Relaxed structures from a DFT study of SiH4 adsorbed on fluorinated bixbyite Y2O3(111), with 9.3 F per nm²

They can include metastable forms and reference structures, such as a clean host or a free molecule. Learned potentials proposed many of the starting structures, and made any amorphous part.

A slab (F18H4O63SiY48), relaxed in r2SCAN+rVV10 with the first 40 atoms held:
134
Lattice="14.9658 0 0 -7.4829 12.9608 0 0 0 25" pbc="T T F"
O -0.028 6.558 5
O -1.793 9.699 5
O 1.81 9.658 5.001
O 3.585 6.307 5.317
O -3.818 6.697 5.316
O 0.222 12.912 5.317
O 9.199 3.11 5.449
O 7.665 6.412 5.45
O 10.955 0.029 5.457
O 5.573 3.434 5.451
O 2.027 3.454 5.459
O 9.457 9.473 5.458
Y 7.277 2.026 5.811
Y 9.565 5.29 5.811
Y 5.596 5.64 5.811
Y -0.003 8.639 5.75
Y -1.866 5.791 5.893
Y 3.393 8.45 5.894
Y -1.538 11.675 5.894
Y 11.103 2.109 6.04
Y 3.754 2.286 6.041
Y 1.62 5.535 6.039
Y 7.582 8.562 6.041
Y -3.504 8.785 6.039
Y 1.873 11.597 6.039
Y 0.318 2.337 6.259
Y -5.621 11.512 6.259
Y 5.294 12.068 6.259
O 1.976 0.774 6.368
O 13.301 1.325 6.368
O 7.161 10.857 6.368
O 5.379 0.816 6.641
O 11.563 4.25 6.64
O 5.496 7.889 6.642
O -0.355 4.382 6.806
O 3.86 10.463 6.805
O -3.515 11.072 6.805
O -1.696 7.598 7.076
O 1.743 7.694 7.076
O -0.058 10.624 7.076
O 7.546 2.288 7.983
O 5.679 5.31 7.971
O 9.229 5.397 7.981
O 11.059 1.892 8.205
O 3.573 2.447 8.214
O 7.796 8.62 8.21
O 2.052 12.114 8.335
O 0.316 2.216 8.429
O 1.977 5.153 8.354
O -4.038 8.645 8.35
O -5.745 11.552 8.419
O 5.404 12.135 8.423
Y 2.063 0.865 8.848
Y 11.038 4.179 8.831
Y 5.82 7.448 8.821
Y 7.197 10.738 8.846
Y 5.587 1.321 8.911
Y 13.175 1.359 8.865
Y 0.006 4.369 9.018
Y -3.711 10.757 8.995
Y 3.69 10.784 8.992
Y 9.123 1.186 9.108
Y 3.94 4.467 9.124
Y 9.363 7.298 9.131
Y 7.487 4.314 9.154
Y 1.852 7.302 9.197
Y -2.104 7.7 9.196
Y 0.238 10.917 9.186
O -3.517 12.896 9.61
O 7.257 0.035 9.736
F 14.962 0 9.686
O -1.976 3.474 9.7
O -0.196 6.548 9.698
O 1.921 9.538 9.699
O 5.459 9.508 9.668
O -1.729 9.848 9.685
O 11.287 6.22 9.842
O 3.915 6.673 9.823
O 5.68 3.295 9.899
O 9.346 3.309 9.954
O 7.422 6.414 9.961
O 12.939 1.005 11.159
O 1.907 1.195 11.157
O 7.582 10.71 11.171
O 0.178 4.244 11.332
O -3.929 10.687 11.311
O 3.767 11.017 11.29
O 9.441 0.935 11.357
O 3.559 4.268 11.373
O 9.381 7.725 11.372
O 5.572 1.138 11.532
O 1.822 7.478 11.496
O -1.959 7.673 11.501
O 0.101 10.842 11.498
F 5.664 7.574 11.62
O 7.481 4.281 11.687
F 11.193 4.261 11.694
Y 3.736 0.019 11.812
Y 5.616 9.823 11.826
Y 0.017 0.047 11.884
Y -1.751 3.164 11.919
Y -0.068 6.479 11.943
Y 1.909 9.7 11.95
Y -1.844 9.8 11.934
Y 7.408 0.019 11.962
Y 5.533 3.239 12.044
Y 3.646 6.422 12.016
Y -3.738 6.567 12.028
Y 9.288 3.126 12.092
Y 7.556 6.427 12.091
Y 11.228 0.006 12.261
Y 9.319 9.753 12.258
Y 1.815 3.171 12.361
F -1.864 5.368 12.884
F 3.816 8.729 12.903
O -0.09 1.978 12.967
F -0.006 8.658 13.021
F -1.993 11.844 12.973
F 5.752 11.857 12.998
F -5.699 11.988 13.013
F 11.231 2.126 13.114
F 5.493 5.467 13.061
F 9.427 5.524 13.092
F 7.425 8.7 13.111
F 7.619 2 13.162
F 3.673 2.097 13.153
F 1.868 5.406 13.174
F -3.836 8.662 13.224
F 2.027 11.806 13.224
H -1.46 3.196 14.425
H 1.195 3.058 14.579
Si -0.202 2.395 14.766
H -0.321 0.932 15.089
H -0.209 2.881 16.208

A slab (F18H4O63SiY48), relaxed in r2SCAN+rVV10 with the first 40 atoms held:
134
Lattice="14.9658 0 0 -7.4829 12.9608 0 0 0 25" pbc="T T F"
O -0.028 6.558 5
O -1.793 9.699 5
O 1.81 9.658 5.001
O 3.585 6.307 5.317
O -3.818 6.697 5.316
O 0.222 12.912 5.317
O 9.199 3.11 5.449
O 7.665 6.412 5.45
O 10.955 0.029 5.457
O 5.573 3.434 5.451
O 2.027 3.454 5.459
O 9.457 9.473 5.458
Y 7.277 2.026 5.811
Y 9.565 5.29 5.811
Y 5.596 5.64 5.811
Y -0.003 8.639 5.75
Y -1.866 5.791 5.893
Y 3.393 8.45 5.894
Y -1.538 11.675 5.894
Y 11.103 2.109 6.04
Y 3.754 2.286 6.041
Y 1.62 5.535 6.039
Y 7.582 8.562 6.041
Y -3.504 8.785 6.039
Y 1.873 11.597 6.039
Y 0.318 2.337 6.259
Y -5.621 11.512 6.259
Y 5.294 12.068 6.259
O 1.976 0.774 6.368
O 13.301 1.325 6.368
O 7.161 10.857 6.368
O 5.379 0.816 6.641
O 11.563 4.25 6.64
O 5.496 7.889 6.642
O -0.355 4.382 6.806
O 3.86 10.463 6.805
O -3.515 11.072 6.805
O -1.696 7.598 7.076
O 1.743 7.694 7.076
O -0.058 10.624 7.076
O 7.547 2.287 7.984
O 5.679 5.309 7.972
O 9.227 5.396 7.982
O 11.056 1.892 8.204
O 3.576 2.445 8.214
O 7.795 8.619 8.213
O 1.981 5.158 8.348
O 2.05 12.114 8.34
O 0.321 2.217 8.427
O -4.039 8.643 8.351
O -5.744 11.553 8.42
O 5.406 12.132 8.422
Y 2.064 0.861 8.849
Y 11.039 4.177 8.831
Y 5.82 7.449 8.821
Y 5.587 1.32 8.906
Y 13.178 1.356 8.859
Y 7.199 10.741 8.858
Y 0.008 4.376 9.007
Y -3.711 10.756 8.996
Y 3.692 10.785 8.994
Y 9.124 1.187 9.113
Y 3.938 4.466 9.126
Y 9.36 7.296 9.133
Y 7.484 4.313 9.155
Y 1.855 7.304 9.197
Y -2.106 7.698 9.196
Y 0.237 10.918 9.189
O -3.508 12.892 9.61
F -0.003 0.006 9.702
O 7.257 0.037 9.745
O -1.969 3.471 9.685
O -0.195 6.563 9.688
O 1.921 9.538 9.705
O 5.454 9.506 9.671
O -1.729 9.843 9.691
O 11.286 6.218 9.844
O 3.917 6.673 9.828
O 5.679 3.291 9.902
O 9.344 3.312 9.958
O 7.419 6.412 9.967
O 12.912 0.998 11.139
O 1.929 1.195 11.145
O 7.581 10.69 11.169
O 0.189 4.278 11.294
O -3.929 10.685 11.313
O 3.768 11.018 11.296
O 9.446 0.943 11.365
O 3.554 4.27 11.37
O 9.381 7.716 11.379
O 1.82 7.468 11.507
O -1.96 7.657 11.511
O 0.1 10.841 11.502
O 5.572 1.138 11.56
F 5.662 7.572 11.637
O 7.477 4.276 11.702
F 11.198 4.259 11.7
Y 3.737 0.014 11.812
Y 5.619 9.827 11.828
Y 0.008 0.115 11.915
Y -1.719 3.149 11.898
Y -0.07 6.471 11.936
Y -1.845 9.794 11.937
Y 7.412 0.02 11.971
Y 5.515 3.243 12.046
Y 3.642 6.41 12.018
Y -3.742 6.558 12.029
Y 1.91 9.698 11.953
Y 9.291 3.129 12.097
Y 7.554 6.425 12.096
Y 11.232 0.011 12.258
Y 1.763 3.141 12.338
Y 9.31 9.757 12.251
O -0.095 2.034 12.905
F -1.844 5.323 12.926
F 3.812 8.732 12.913
F -0.008 8.659 13.028
F -1.993 11.833 12.983
F 5.756 11.87 13.015
F -5.707 11.995 13.022
F 11.271 2.134 13.144
F 5.484 5.461 13.077
F 9.428 5.518 13.106
F 7.43 8.695 13.128
F 7.646 1.987 13.186
F 3.645 2.107 13.169
F 1.844 5.369 13.209
F -3.837 8.659 13.228
F 2.025 11.808 13.231
H 1.639 3.01 14.867
H -0.632 3.908 14.967
Si 0.341 2.991 15.601
H -0.166 1.611 15.73
H 0.658 3.521 16.953

A slab (F18H4O63SiY48), relaxed in r2SCAN+rVV10 with the first 40 atoms held:
134
Lattice="14.9658 0 0 -7.4829 12.9608 0 0 0 25" pbc="T T F"
O -0.028 6.558 5
O -1.793 9.699 5
O 1.81 9.658 5.001
O 3.585 6.307 5.317
O -3.818 6.697 5.316
O 0.222 12.912 5.317
O 9.199 3.11 5.449
O 7.665 6.412 5.45
O 10.955 0.029 5.457
O 5.573 3.434 5.451
O 2.027 3.454 5.459
O 9.457 9.473 5.458
Y 7.277 2.026 5.811
Y 9.565 5.29 5.811
Y 5.596 5.64 5.811
Y -0.003 8.639 5.75
Y -1.866 5.791 5.893
Y 3.393 8.45 5.894
Y -1.538 11.675 5.894
Y 11.103 2.109 6.04
Y 3.754 2.286 6.041
Y 1.62 5.535 6.039
Y 7.582 8.562 6.041
Y -3.504 8.785 6.039
Y 1.873 11.597 6.039
Y 0.318 2.337 6.259
Y -5.621 11.512 6.259
Y 5.294 12.068 6.259
O 1.976 0.774 6.368
O 13.301 1.325 6.368
O 7.161 10.857 6.368
O 5.379 0.816 6.641
O 11.563 4.25 6.64
O 5.496 7.889 6.642
O -0.355 4.382 6.806
O 3.86 10.463 6.805
O -3.515 11.072 6.805
O -1.696 7.598 7.076
O 1.743 7.694 7.076
O -0.058 10.624 7.076
O 7.546 2.288 7.983
O 5.679 5.31 7.971
O 9.228 5.397 7.981
O 11.059 1.892 8.205
O 3.573 2.447 8.214
O 7.796 8.62 8.21
O 2.052 12.115 8.336
O 0.316 2.216 8.429
O 1.977 5.153 8.354
O -4.037 8.645 8.35
O -5.745 11.552 8.419
O 5.404 12.136 8.423
Y 2.063 0.865 8.848
Y 11.038 4.179 8.83
Y 5.82 7.448 8.82
Y 7.197 10.738 8.845
Y 5.586 1.321 8.911
Y 13.175 1.359 8.864
Y 0.006 4.368 9.019
Y -3.711 10.757 8.995
Y 3.69 10.784 8.992
Y 9.123 1.186 9.108
Y 3.94 4.467 9.125
Y 9.363 7.298 9.131
Y 7.486 4.314 9.154
Y 1.853 7.302 9.197
Y -2.104 7.7 9.196
Y 0.238 10.918 9.185
O -3.517 12.896 9.61
O 7.257 0.035 9.735
F 14.961 0 9.685
O -1.976 3.474 9.7
O -0.196 6.549 9.699
O 1.921 9.538 9.7
O 5.459 9.509 9.668
O -1.729 9.848 9.685
O 11.287 6.221 9.842
O 3.915 6.673 9.823
O 5.68 3.295 9.899
O 9.345 3.309 9.954
O 7.422 6.415 9.961
O 12.939 1.006 11.159
O 1.907 1.195 11.157
O 7.582 10.71 11.171
O 0.178 4.243 11.333
O -3.929 10.687 11.311
O 3.768 11.018 11.29
O 9.441 0.935 11.357
O 3.559 4.269 11.373
O 9.381 7.725 11.372
O 5.572 1.138 11.533
O 1.822 7.479 11.496
O -1.959 7.673 11.501
O 0.101 10.843 11.498
F 5.664 7.574 11.62
O 7.481 4.282 11.687
F 11.194 4.26 11.694
Y 3.736 0.019 11.812
Y 5.616 9.824 11.826
Y 0.017 0.046 11.883
Y -1.75 3.164 11.92
Y -0.068 6.48 11.943
Y 1.909 9.7 11.949
Y -1.844 9.801 11.934
Y 7.408 0.02 11.961
Y 5.533 3.239 12.044
Y 3.646 6.422 12.016
Y -3.738 6.567 12.028
Y 9.288 3.126 12.092
Y 7.556 6.427 12.091
Y 11.228 0.006 12.261
Y 9.319 9.753 12.257
Y 1.816 3.171 12.36
F -1.864 5.368 12.884
F 3.816 8.73 12.903
O -0.088 1.976 12.969
F -0.006 8.659 13.02
F -1.992 11.844 12.973
F 5.753 11.857 12.998
F -5.7 11.988 13.013
F 11.23 2.125 13.115
F 5.493 5.467 13.061
F 9.428 5.523 13.091
F 7.425 8.701 13.111
F 7.618 2.001 13.162
F 3.673 2.098 13.153
F 1.868 5.406 13.175
F -3.837 8.662 13.224
F 2.029 11.805 13.225
H -1.467 3.194 14.411
H 1.194 3.062 14.576
Si -0.205 2.402 14.761
H -0.322 0.942 15.1
H -0.219 2.903 16.199

A slab (F18H4O63SiY48), relaxed in r2SCAN+rVV10 with the first 40 atoms held:
134
Lattice="14.9658 0 0 -7.4829 12.9608 0 0 0 25" pbc="T T F"
O -0.028 6.558 5
O -1.793 9.699 5
O 1.81 9.658 5.001
O 3.585 6.307 5.317
O -3.818 6.697 5.316
O 0.222 12.912 5.317
O 9.199 3.11 5.449
O 7.665 6.412 5.45
O 10.955 0.029 5.457
O 5.573 3.434 5.451
O 2.027 3.454 5.459
O 9.457 9.473 5.458
Y 7.277 2.026 5.811
Y 9.565 5.29 5.811
Y 5.596 5.64 5.811
Y -0.003 8.639 5.75
Y -1.866 5.791 5.893
Y 3.393 8.45 5.894
Y -1.538 11.675 5.894
Y 11.103 2.109 6.04
Y 3.754 2.286 6.041
Y 1.62 5.535 6.039
Y 7.582 8.562 6.041
Y -3.504 8.785 6.039
Y 1.873 11.597 6.039
Y 0.318 2.337 6.259
Y -5.621 11.512 6.259
Y 5.294 12.068 6.259
O 1.976 0.774 6.368
O 13.301 1.325 6.368
O 7.161 10.857 6.368
O 5.379 0.816 6.641
O 11.563 4.25 6.64
O 5.496 7.889 6.642
O -0.355 4.382 6.806
O 3.86 10.463 6.805
O -3.515 11.072 6.805
O -1.696 7.598 7.076
O 1.743 7.694 7.076
O -0.058 10.624 7.076
O 7.549 2.284 7.984
O 5.682 5.309 7.972
O 9.227 5.395 7.981
O 11.057 1.891 8.205
O 3.577 2.444 8.213
O 7.793 8.62 8.213
O 1.982 5.157 8.347
O -4.041 8.644 8.349
O 2.049 12.113 8.341
O 0.322 2.216 8.428
O -5.744 11.555 8.42
O 5.406 12.133 8.424
Y 2.065 0.861 8.848
Y 11.041 4.176 8.832
Y 5.82 7.45 8.821
Y 5.589 1.318 8.904
Y 13.179 1.355 8.863
Y 7.2 10.742 8.861
Y 0.006 4.377 9.004
Y -3.712 10.755 8.995
Y 3.692 10.789 8.998
Y 9.126 1.186 9.117
Y 3.941 4.465 9.123
Y 9.36 7.296 9.132
Y 7.485 4.312 9.155
Y 1.856 7.302 9.196
Y -2.107 7.699 9.194
Y 0.236 10.918 9.189
O -3.504 12.891 9.611
F -0.003 0.007 9.709
O -1.968 3.468 9.686
O -0.196 6.565 9.684
O 1.923 9.536 9.707
O 5.45 9.508 9.674
O -1.732 9.842 9.688
O 7.259 0.038 9.751
O 11.286 6.221 9.84
O 3.918 6.673 9.827
O 5.682 3.286 9.902
O 9.344 3.311 9.957
O 7.419 6.411 9.966
O 1.937 1.196 11.14
O 12.913 0.996 11.151
O 7.588 10.679 11.163
O 0.191 4.285 11.284
O -3.928 10.684 11.313
O 3.763 11.02 11.317
O 9.454 0.943 11.369
O 3.56 4.271 11.361
O 9.382 7.713 11.38
O 1.818 7.458 11.509
O -1.959 7.654 11.511
O 0.094 10.833 11.495
O 5.571 1.137 11.578
F 5.665 7.57 11.636
O 7.476 4.277 11.702
F 11.199 4.271 11.685
Y 3.739 0.01 11.813
Y 5.622 9.826 11.829
Y 0.014 0.125 11.924
Y -1.716 3.149 11.903
Y -0.075 6.468 11.932
Y 1.905 9.691 11.949
Y -1.848 9.792 11.935
Y 7.419 0.013 11.978
Y 5.515 3.243 12.046
Y 3.644 6.406 12.016
Y -3.743 6.558 12.027
Y 9.295 3.131 12.095
Y 7.556 6.423 12.095
Y 9.309 9.756 12.249
Y 11.237 0.019 12.277
Y 1.762 3.143 12.316
O -0.08 2.05 12.901
F -1.837 5.316 12.935
F 3.808 8.715 12.907
F -0.006 8.657 13.031
F -1.99 11.825 12.987
F 5.793 11.859 13.007
F -5.703 11.994 13.02
F 11.275 2.168 13.124
F 5.483 5.46 13.08
F 9.43 5.516 13.107
F 7.43 8.695 13.132
F 7.656 1.987 13.189
F 3.627 2.126 13.186
F 1.855 5.34 13.219
F -3.834 8.658 13.226
F 1.955 11.819 13.219
H 11.363 0.042 14.808
H 3.868 10.574 14.867
Si 3.637 11.802 15.659
H 2.258 11.858 16.182
H 4.617 11.871 16.767
